Relaxed surfaces of Ag2Ga2Te3S (C2)

Miller indices refer to the conventional cell with roughly a = 13.1 Å, b = 6.3 Å, c = 6.2 Å, beta = 116.4°. A slab's termination, or an adsorbate's site, needn't be the most stable one. Unless it was free, the lattice is the bulk crystal's, which may come from another functional.

A (101) slab (8 Ag, 8 Ga, 4 S and 12 Te atoms), relaxed in RPBE with the first 16 atoms held:
32
Lattice="6.4221 0 0 0 17.1469 0 0 0 21.3766" pbc="T T F"
Ag 3.202 13.164 9.403
Te 1.424 10.968 9.521
Ga 2.966 4.732 9.607
S 1.695 6.751 9.587
Ga 2.966 8.77 9.567
Te 1.276 15.325 9.587
Te 1.424 2.534 9.653
Ag 3.202 0.339 9.772
Ag 6.413 6.841 11.605
Te 4.635 4.645 11.724
S 4.906 0.428 11.79
Ga 6.178 2.447 11.77
Te 4.487 9.002 11.79
Ga 6.178 15.556 11.81
Te 4.635 13.358 11.855
Ag 6.413 11.163 11.974
Te 4.32 -0.001 7.088
Te 4.204 4.655 7.272
S 4.798 13.084 7.321
Te 4.513 8.878 7.355
Ag 5.615 2.343 7.897
Ga 5.681 11.099 8.03
Ga 5.631 15.179 7.953
Ag 6.02 6.508 8.167
Ag 2.809 0.671 13.21
Ga 2.469 13.227 13.347
Ga 2.42 9.147 13.423
Ag 2.404 4.837 13.48
Te 1.302 15.448 14.021
Te 0.993 2.524 14.104
S 1.587 11.242 14.055
Te 1.109 7.181 14.289

A (101) slab (8 Ag, 8 Ga, 4 S and 12 Te atoms), relaxed in RPBE with the first 16 atoms held:
32
Lattice="6.4221 0 0 0 17.1469 0 0 0 21.3766" pbc="T T F"
Te 4.32 -0.001 5.838
Te 4.204 4.655 6.022
Te 4.513 8.878 6.105
S 4.798 13.084 6.071
Ag 5.615 2.343 6.647
Ga 5.631 15.179 6.703
Ga 5.681 11.099 6.78
Ag 6.02 6.508 6.917
Ag 3.202 13.164 8.153
S 1.695 6.751 8.337
Ga 2.966 8.77 8.317
Te 1.424 10.968 8.271
Te 1.276 15.325 8.337
Te 1.424 2.534 8.403
Ga 2.966 4.732 8.357
Ag 3.202 0.339 8.522
S 4.919 0.429 10.521
Te 4.455 8.901 10.543
Ga 6.287 2.492 10.645
Te 4.592 4.647 10.571
Ag 0.329 6.549 10.588
Te 4.682 13.359 10.564
Ga 6.214 15.66 10.604
Ag 6.337 11.046 10.732
Ag 2.861 0.641 12.007
Ga 2.518 13.22 12.022
Ga 2.424 9.193 12.17
Ag 2.386 4.894 12.347
S 1.577 11.284 12.772
Te 1.33 15.4 12.795
Te 1.072 2.506 12.966
Te 1.137 7.271 13.196

A (110) slab (6 Ag, 6 Ga, 3 S and 9 Te atoms), relaxed in r2SCAN+rVV10 with the first 10 atoms held:
24
Lattice="6.0955 0 0 -2.9115 6.5804 0 0 0 29.9298" pbc="T T F"
Te 0 2.099 11.715
Ag -1.724 4.088 12.708
Te 0.135 6.13 13.176
Ag 1.724 1.842 13.922
S 3.048 3.787 14.835
Ga 1.64 5.588 15.235
Te -0.135 1.116 15.888
Ga 4.455 3.137 16.561
Te 0 5.079 17.222
Ag 1.187 0.487 18.215
Te 0.639 3.203 7.286
Ag 4.616 1.941 8.141
Ag -0.909 4.939 8.707
S 2.955 0.727 9.371
Ga 1.536 2.607 9.632
Te 3.022 4.688 10.376
Ga 4.456 0.165 11.058
Te 3.074 2.517 18.694
Ag 1.417 4.554 19.563
S 2.888 6.579 20.186
Ga 4.554 1.921 20.769
Ga -1.324 6.147 21.33
Te -0.134 3.91 21.738
Te 2.802 1.38 22.612

A (110) slab (6 Ag, 6 Ga, 3 S and 9 Te atoms), relaxed in r2SCAN+rVV10 with the first 11 atoms held:
24
Lattice="6.0955 0 0 -2.9115 6.5804 0 0 0 30.01" pbc="T T F"
Ag 1.724 1.842 11.795
S 3.048 3.787 12.708
Ga 1.64 5.588 13.108
Te -0.135 1.116 13.761
Ga 4.455 3.137 14.434
Te 0 5.079 15.095
Ag 1.187 0.487 16.088
Te 3.047 2.529 16.556
Ag 1.724 4.822 17.302
S 5.959 0.186 18.215
Ga 4.552 1.987 18.615
S 2.979 0.883 7.379
Te 3.099 4.867 7.983
Ga 1.98 2.594 8.337
Ga 4.453 0.154 8.926
Te -0.13 2.211 9.721
Ag 4.163 4.268 10.465
Te 0.144 6.116 11.057
Te -0.195 4.164 19.224
Ga -1.755 6.118 20.044
Te 2.762 1.601 20.499
Ag 1.734 4.139 21.121
Ag 4.495 0.312 21.948
Te -2.414 5.458 22.476

A (11-1) slab (6 Ag, 6 Ga, 3 S and 9 Te atoms), relaxed in r2SCAN+rVV10 with the first 8 atoms held:
24
Lattice="7.1957 0 0 -2.0048 7.0299 0 0 0 25.6603" pbc="T T F"
Te 0.546 0.952 11.567
Ag 3.221 6.724 11.579
Ga 0.744 3.569 11.669
S 2.961 4.229 11.858
Ga 4.125 3.513 13.733
Te 4.111 0.897 13.85
Te -0.614 4.388 13.752
Ag 1.479 0.137 14.093
Te 3.467 4.527 6.764
S 0.57 0.756 7.573
Ag 1.346 3.254 7.885
Ga 3.76 6.749 7.888
Ga 1.729 0.029 9.398
Te 4.135 1.044 9.386
Ag 3.882 3.995 9.465
Te -0.472 4.457 9.545
Te 2.914 4.479 15.823
Ga 5.3 0.046 16.035
S 0.29 0.861 16.205
Ag 0.195 3.551 16.31
Ga -0.297 6.703 17.523
Ag 4.612 3.33 17.576
Te 4.001 0.727 18.197
Te -0.533 4.552 18.786

A (001) slab (6 Ag, 6 Ga, 3 S and 9 Te atoms), relaxed in r2SCAN+rVV10 with the first 11 atoms held:
24
Lattice="6.2618 0 0 -3.1309 6.4788 0 0 0 30.3012" pbc="T T F"
Ag -0.03 4.655 12.21
Te 1.354 0.254 12.645
Ga 2.907 2.232 13.335
S 1.698 4.109 13.966
Ga 2.907 5.986 14.597
Te 4.484 1.485 15.287
Ag -0.03 3.563 15.722
Te -1.849 5.478 16.689
Ag 3.101 0.915 17.656
Te 1.354 2.993 18.091
Ga 2.907 4.971 18.781
Te -1.795 3.994 7.177
S 1.637 1.42 8.368
Ga -0.643 5.827 8.493
Ga 2.929 3.184 9.095
Te 1.434 5.253 9.891
Ag 0.04 0.905 10.246
Te 4.398 2.743 11.241
S 4.82 0.377 19.396
Ga -0.163 2.195 20.102
Te -1.597 4.363 20.656
Ag 2.793 0.434 20.847
Ag 2.761 3.122 21.943
Te 0.779 1.503 22.406

A (30-1) slab (10 Ag, 10 Ga, 5 S and 15 Te atoms), relaxed in r2SCAN+rVV10:
40
Lattice="6.2618 0 0 0 17.0099 0 0 0 22.8868" pbc="T T F"
Te 4.467 4.825 6.62
Te 4.254 8.848 7.079
S 4.843 0.345 7.349
Te 4.528 13.02 7.362
Ag 3.681 2.491 7.772
Ga 3.3 6.597 7.932
Ag 3.428 15.473 7.945
Ga 3.299 10.953 8.24
Ag 5.731 4.577 9.037
Ag 6.031 8.126 9.14
Ga 5.936 0.356 9.259
Te 1.31 2.435 9.271
Te 1.014 10.815 9.296
S 1.628 6.457 9.439
Ga 5.983 13.144 9.527
Te 1.255 15.227 9.526
Ag 3.053 10.948 11.154
Ga 2.769 2.38 11.416
Te 4.375 4.466 11.443
Te 4.478 8.563 11.401
S 4.652 12.971 11.443
Te 4.478 0.369 11.486
Ga 2.769 6.552 11.471
Ag 3.053 14.994 11.733
S 1.628 2.475 13.448
Te 1.255 10.715 13.361
Ga 5.983 12.799 13.36
Te 1.31 6.498 13.616
Ga 5.936 8.577 13.628
Te 1.014 15.128 13.591
Ag 6.031 0.807 13.746
Ag 5.731 4.356 13.849
Ga 3.299 14.99 14.647
Ag 3.428 10.47 14.942
Ga 3.3 2.336 14.955
Ag 3.681 6.441 15.115
S 4.843 8.588 15.538
Te 4.528 12.923 15.525
Te 4.254 0.085 15.807
Te 4.467 4.107 16.267

A (20-1) slab (6 Ag, 6 Ga, 3 S and 9 Te atoms), relaxed in r2SCAN+rVV10 with the first 10 atoms held:
24
Lattice="6.2618 0 0 -3.1309 6.6058 0 0 0 29.5511" pbc="T T F"
Ag 3.101 3.38 11.67
Te 4.484 1.105 12.541
Ga -0.224 5.679 13.03
Te 1.282 3.668 13.796
Ga -0.224 1.656 14.562
Te -1.777 6.23 15.051
Ag 3.101 3.955 15.922
S 4.829 2.199 16.466
Ag 3.101 0.442 17.01
Te 1.354 4.773 17.881
Te -1.838 4.178 7.259
Te 1.41 6.572 8.273
Ga 3.351 2.236 8.468
Ga -0.197 4.722 9.176
Te 1.221 2.547 9.804
Ag 6.133 0.133 10.556
S -1.409 5.139 11.128
Ga -0.242 2.768 18.384
Te 1.241 0.724 19.123
Ga 2.82 5.36 19.977
Te 4.387 3.261 20.396
Ag 3.356 0.708 20.828
Ag 0.098 4.523 21.535
S 1.948 5.931 21.957

A (210) slab (10 Ag, 10 Ga, 5 S and 15 Te atoms), relaxed in r2SCAN+rVV10 with the first 8 atoms held:
40
Lattice="6.0955 0 0 0.2726 17.0538 0 0 0 23.1981" pbc="T T F"
Te 0.135 2.929 11.531
Ag 4.909 5.339 11.498
Ga 4.824 9.308 11.53
Te 6.233 11.515 11.467
Ga 4.728 13.644 11.452
Te 0.273 15.696 11.45
Ag 4.371 0.845 11.748
S 0.136 7.475 11.733
Te 0.32 11.15 6.766
Te 0.162 6.917 6.951
Te 0.726 15.399 7.035
S 0.219 2.993 7.555
Ag 5.366 0.647 7.759
Ga 5.263 9.179 7.754
Ga 5.167 4.855 8.014
Ag 5.272 13.332 8.002
Ag 1.686 11.706 9.124
Te 3.096 0.656 9.323
Ga 1.877 15.488 9.294
Ga 1.612 2.755 9.372
Te 3.06 4.993 9.407
Te 3.296 9.291 9.398
Ag 1.322 7.265 9.485
S 3.328 13.671 9.597
Ga 1.674 3.08 13.65
Te 3.026 5.281 13.57
Te 3.216 9.441 13.605
Ga 1.476 7.449 13.712
Te 3.294 13.711 13.654
S 2.893 1.056 13.76
Ag 1.697 15.98 13.836
Ag 1.377 11.567 13.929
Ga 4.808 0.987 14.91
Ga 5.306 13.692 15.235
Ag 5.109 5.469 15.271
Ag 5.372 9.881 15.31
Te 0.101 2.972 15.751
Te 0.489 7.554 16.052
S 0.239 12.024 16.128
Te 6.129 16.01 16.08

A (001) slab (12 Ag, 12 Ga, 6 S and 18 Te atoms), relaxed in r2SCAN+rVV10:
48
Lattice="6.2618 0 0 0 12.9577 0 0 0 30.7362" pbc="T T F"
Te 4.3 0.088 7.017
Te 1.176 10.53 8.393
Te 4.49 3.881 8.49
Ag 5.935 1.433 8.661
Ga 2.983 12.425 9.038
Ag 2.993 8.802 9.143
Ga 5.654 5.682 9.866
S 1.72 1.231 10.014
S 5.029 7.853 9.969
Ga 2.947 3.081 10.467
Ga 6.175 9.889 10.563
Te 1.543 5.226 11.17
Te 4.375 11.632 11.211
Ag 6.148 0.71 11.693
Ag 3.187 7.403 11.739
Te 4.451 2.75 12.613
Te 1.339 9.264 12.679
Ag 0.07 4.663 13.471
Ag 3.162 11.171 13.679
Te 1.36 0.255 14.048
Te 4.569 6.713 14.066
Ga 2.951 2.222 14.703
Ga 6.071 8.737 14.749
S 1.731 4.107 15.311
S 4.861 10.59 15.425
Ga 2.941 5.959 15.987
Ga 6.082 12.475 16.033
Te 4.49 1.484 16.688
Te 1.438 7.984 16.67
Ag 0.031 3.526 17.057
Ag 3.201 10.034 17.265
Te 4.47 5.432 18.057
Te 1.32 11.947 18.123
Ag 3.017 1.029 19.043
Ag 0.056 7.293 18.997
Te 1.244 3.065 19.525
Te 4.674 9.471 19.566
Ga 3.044 4.807 20.173
Ga 6.078 11.616 20.27
S 4.851 0.508 20.722
S 1.898 6.844 20.767
Ga 2.523 9.014 20.87
Ag 6.124 5.894 21.593
Ga 6.114 2.271 21.698
Ag 2.805 0.306 22.075
Te 1.359 10.815 22.246
Te 4.307 4.166 22.343
Te 1.169 1.651 23.719

A (100) slab (12 Ag, 12 Ga, 6 S and 18 Te atoms), relaxed in r2SCAN+rVV10:
48
Lattice="6.2618 0 0 0 12.1911 0 0 0 31.8506" pbc="T T F"
Te 1.895 0.73 7.238
Te 3.994 2.582 7.42
Ga 6.044 1.504 8.83
Ga 0.893 6.302 9.021
Ag 3.002 4.576 9.245
Ag 2.757 11.227 9.207
Te 1.219 9.061 9.763
S 4.96 12.04 10.056
S 4.916 5.997 10.151
Te 1.166 2.944 10.498
Ag 2.913 7.357 11.188
Ag 3.24 1.072 11.445
Ga 6.125 10.549 11.429
Ga 5.834 4.643 11.718
Te 4.436 9.119 12.859
Te 1.352 12.019 13.033
Te 4.402 3.013 13.116
Te 1.34 6.016 13.092
Ga 2.924 10.532 14.489
Ga 2.814 4.464 14.596
Ag 6.135 7.852 14.594
Ag 0.006 1.662 14.651
Te 4.389 0 15.925
Te 4.381 6.096 15.925
S 1.641 9.153 15.862
S 1.641 3.039 15.989
Ag 0.006 10.529 17.2
Ag 6.135 4.339 17.256
Ga 2.814 7.727 17.254
Ga 2.924 1.659 17.362
Te 4.402 9.178 18.734
Te 1.352 0.172 18.817
Te 1.34 6.175 18.759
Te 4.436 3.072 18.991
Ga 5.834 7.548 20.132
Ga 6.125 1.642 20.421
Ag 3.24 11.12 20.406
Ag 2.913 4.834 20.662
Te 1.166 9.247 21.353
S 4.916 6.194 21.699
S 4.96 0.151 21.795
Te 1.219 3.13 22.088
Ag 2.757 0.964 22.644
Ag 3.002 7.615 22.606
Ga 0.893 5.889 22.83
Ga 6.044 10.687 23.021
Te 3.994 9.609 24.43
Te 1.895 11.461 24.613

A (110) slab (8 Ag, 8 Ga, 4 S and 12 Te atoms), relaxed in r2SCAN+rVV10 with the first 11 atoms held:
32
Lattice="6.0955 0 0 -2.9115 6.5804 0 0 0 35.4374" pbc="T T F"
S 3.048 3.787 14.835
Ga 1.64 5.588 15.235
Te -0.135 1.116 15.888
Ga 4.455 3.137 16.561
Te 0 5.079 17.222
Ag 1.187 0.487 18.215
Te 3.047 2.529 18.683
Ag 1.724 4.822 19.43
S 5.959 0.186 20.343
Ga 4.552 1.987 20.743
Te -0.135 4.096 21.396
Te 0.615 3.194 7.284
Ag 4.591 1.942 8.147
Ag -0.921 4.945 8.699
S 2.93 0.736 9.382
Ga 1.511 2.617 9.636
Te 2.995 4.709 10.354
Ga 4.433 0.179 11.072
Te -0.02 2.116 11.725
Ag -1.77 4.099 12.677
Te 0.126 6.112 13.186
Ag 1.728 1.839 13.912
Ga -1.654 6.111 22.064
Te 2.898 1.464 22.721
Ag 1.263 3.524 23.717
Te 3.088 5.548 24.223
Ag 4.32 1.011 25.072
S -0.265 3.01 25.67
Ga -1.511 4.92 26.279
Ga 1.603 2.568 26.84
Te 2.796 0.335 27.257
Te 2.831 4.377 28.12

A (11-1) slab (10 Ag, 10 Ga, 5 S and 15 Te atoms), relaxed in r2SCAN+rVV10 with the first 16 atoms held:
40
Lattice="7.1957 0 0 -2.0048 7.0299 0 0 0 34.3611" pbc="T T F"
Te 0.546 0.952 13.769
Ag 3.221 6.724 13.781
Ga 0.744 3.569 13.871
S 2.961 4.229 14.06
Ga 4.125 3.513 15.934
Te -0.614 4.388 15.954
Te 4.111 0.897 16.052
Ag 1.479 0.137 16.295
Ag 0.497 3.158 18.148
Te 3.013 4.416 18.136
Ga 5.216 0.003 18.238
S 0.236 0.663 18.427
Te 3.857 0.822 20.321
Ga -0.604 6.977 20.301
Te -0.619 4.362 20.419
Ag 3.946 3.602 20.662
Te -0.323 4.473 6.711
Te 4.472 0.936 7.277
Ga 4.957 3.411 7.904
Ag 0.006 6.837 8.011
Ag 0.488 3.442 9.129
Ga 5.502 0.031 9.488
Te 3.193 4.444 9.482
S 0.481 0.844 9.707
Ga 1.656 0.077 11.559
Te 4.136 0.893 11.576
Te -0.351 4.472 11.654
Ag 4.227 3.673 11.962
Te 0.302 0.869 22.522
Ga 0.511 3.494 22.596
Ag 2.951 6.666 22.556
S 2.726 4.142 22.798
Ga 3.869 3.371 24.675
Te -0.878 4.312 24.66
Te 3.707 0.743 24.812
Ag 0.981 0.057 25.17
Ag 0.549 2.818 26.426
Ga 3.436 6.765 26.435
Te 2.954 4.248 26.957
S -0.019 0.624 27.392

A (11-1) slab (10 Ag, 10 Ga, 5 S and 15 Te atoms), relaxed in r2SCAN+rVV10 with the first 16 atoms held:
40
Lattice="7.1957 0 0 -2.0048 7.0299 0 0 0 34.3946" pbc="T T F"
Ga 4.125 3.513 13.733
Te 4.111 0.897 13.85
Te -0.614 4.388 13.752
Ag 1.479 0.137 14.093
Ag 0.497 3.158 15.946
Te 3.013 4.416 15.934
Ga 5.216 0.003 16.036
S 0.236 0.663 16.225
Te 3.857 0.822 18.119
Ga -0.604 6.977 18.1
Te -0.619 4.362 18.217
Ag 3.946 3.602 18.46
Te 0.288 0.85 20.301
Ag 2.963 6.622 20.313
Ga 0.486 3.467 20.403
S 2.702 4.128 20.592
Te 3.458 4.527 6.737
S 0.563 0.75 7.596
Ag 1.352 3.25 7.877
Ga 3.755 6.736 7.885
Ga 1.717 0.015 9.421
Te 4.122 1.038 9.369
Ag 3.896 3.975 9.431
Te -0.468 4.441 9.54
Ag 3.219 6.741 11.548
Te 0.562 0.939 11.608
Ga 0.732 3.553 11.678
S 2.954 4.223 11.819
Ga 3.851 3.397 22.448
Te 3.89 0.787 22.61
Te -0.863 4.211 22.554
Ag -0.733 6.978 22.77
Te 2.671 4.359 24.567
Ga 3.075 6.952 24.789
S 0.085 0.709 24.915
Ag -0.008 3.369 25.113
Ag 4.381 3.215 26.312
Ga -0.513 6.58 26.27
Te 3.782 0.61 26.949
Te -0.777 4.44 27.546

A (101) slab (16 Ag, 16 Ga, 8 S and 24 Te atoms), relaxed in r2SCAN+rVV10 with the first 18 atoms held:
64
Lattice="6.2618 0 0 0 16.6146 0 0 0 29.8354" pbc="T T F"
Ag 6.232 10.872 12.018
Ag 3.101 0.498 13.57
Ga 2.907 12.912 13.837
Te 1.354 15.007 13.84
Te 1.282 2.624 13.856
Te 1.354 6.857 13.872
Ga 2.907 8.951 13.875
S 1.698 10.932 13.856
Ag 3.101 4.751 14.142
Ag 6.232 10.991 15.694
Te 4.484 0.736 15.995
Ga 6.038 2.83 15.998
S 4.829 4.811 15.979
Ga 6.038 6.791 15.96
Te 4.484 8.886 15.964
Te 4.412 13.118 15.979
Ag 6.232 15.244 16.265
Ag 3.101 4.87 17.817
Te 4.26 16.551 6.931
Te 4.209 4.545 7.256
S 4.723 12.669 7.382
Te 4.415 8.645 7.455
Ag 5.421 2.193 7.958
Ga 5.525 14.707 8.008
Ga 5.593 10.781 8.206
Ag 5.847 6.403 8.373
Ag 3.099 12.898 9.35
Ag 3.501 0.507 9.523
Ga 2.956 4.57 9.464
Te 1.4 2.417 9.575
Ga 2.884 8.46 9.584
Te 1.438 10.691 9.638
Te 1.27 15.001 9.584
S 1.673 6.536 9.682
Ag 6.156 6.565 11.496
S 4.805 0.456 11.703
Ga 6.084 2.423 11.667
Te 4.432 4.445 11.683
Te 4.398 8.756 11.723
Te 4.505 13.008 11.753
Ga 6.05 15.125 11.764
Ga 2.919 0.617 18.072
Te 1.374 2.734 18.082
Te 1.267 6.986 18.112
S 1.674 15.286 18.132
Te 1.301 11.298 18.153
Ga 2.953 13.319 18.168
Ag 3.026 9.177 18.339
Te 4.568 5.051 20.197
S 4.804 9.206 20.154
Te 4.401 0.741 20.251
Ga 6.015 7.282 20.252
Te 4.53 13.325 20.26
Ag 0.37 15.235 20.312
Ga 6.086 11.172 20.371
Ag 6.23 2.844 20.486
Ag 2.716 9.339 21.463
Ga 2.462 4.961 21.629
Ga 2.395 1.035 21.827
Ag 2.29 13.549 21.877
Te 1.285 7.097 22.38
S 1.593 3.073 22.454
Te 1.078 11.197 22.579
Te 1.129 15.806 22.904
